Relaxed crystal structures

AgIrS2 (P21/m), relaxed in r2SCAN+rVV10:
{"group": "P2_1/m", "cell": {"a": 6.152, "b": 3.55, "c": 7.38, "beta": 106.1}, "sites": [["Ag", "2e", 0.2233, 0.25, 0.0012], ["Ir", "2e", 0.7499, 0.25, 0.4969], ["S", "2e", 0.1356, 0.25, 0.6672], ["S", "2e", 0.3586, 0.25, 0.3351]]}
